Relaxed crystal structures

Co4MnS8 (C2/m), relaxed in r2SCAN:
{"group": "C2/m", "cell": {"a": 10.463, "b": 6.701, "c": 7.741, "beta": 131.69}, "sites": [["Co", "4g", 0, 0.2632, 0], ["Co", "4i", 0.2646, 0, 0.5073], ["Mn", "2c", 0, 0, 0.5], ["S", "4i", 0.0222, 0, 0.8284], ["S", "4i", 0.4674, 0, 0.1654], ["S", "8j", 0.2228, 0.2457, 0.6696]]}

Tb2Co2In (Cmmm), relaxed in r2SCAN:
{"group": "Cmmm", "cell": {"a": 3.813, "b": 13.957, "c": 3.952}, "sites": [["Tb", "4i", 0, 0.1364, 0], ["Co", "4j", 0, 0.2907, 0.5], ["In", "2c", 0.5, 0, 0.5]]}

MnNbSe5 (P21/m), relaxed in r2SCAN:
{"group": "P2_1/m", "cell": {"a": 9.442, "b": 3.548, "c": 10.65, "beta": 115.18}, "sites": [["Mn", "2e", 0.0669, 0.25, 0.3924], ["Nb", "2e", 0.7768, 0.25, 0.868], ["Se", "2e", 0.0153, 0.25, 0.1286], ["Se", "2e", 0.1344, 0.25, 0.6544], ["Se", "2e", 0.3285, 0.25, 1.0029], ["Se", "2e", 0.4524, 0.25, 0.248], ["Se", "2e", 0.7387, 0.25, 0.596]]}
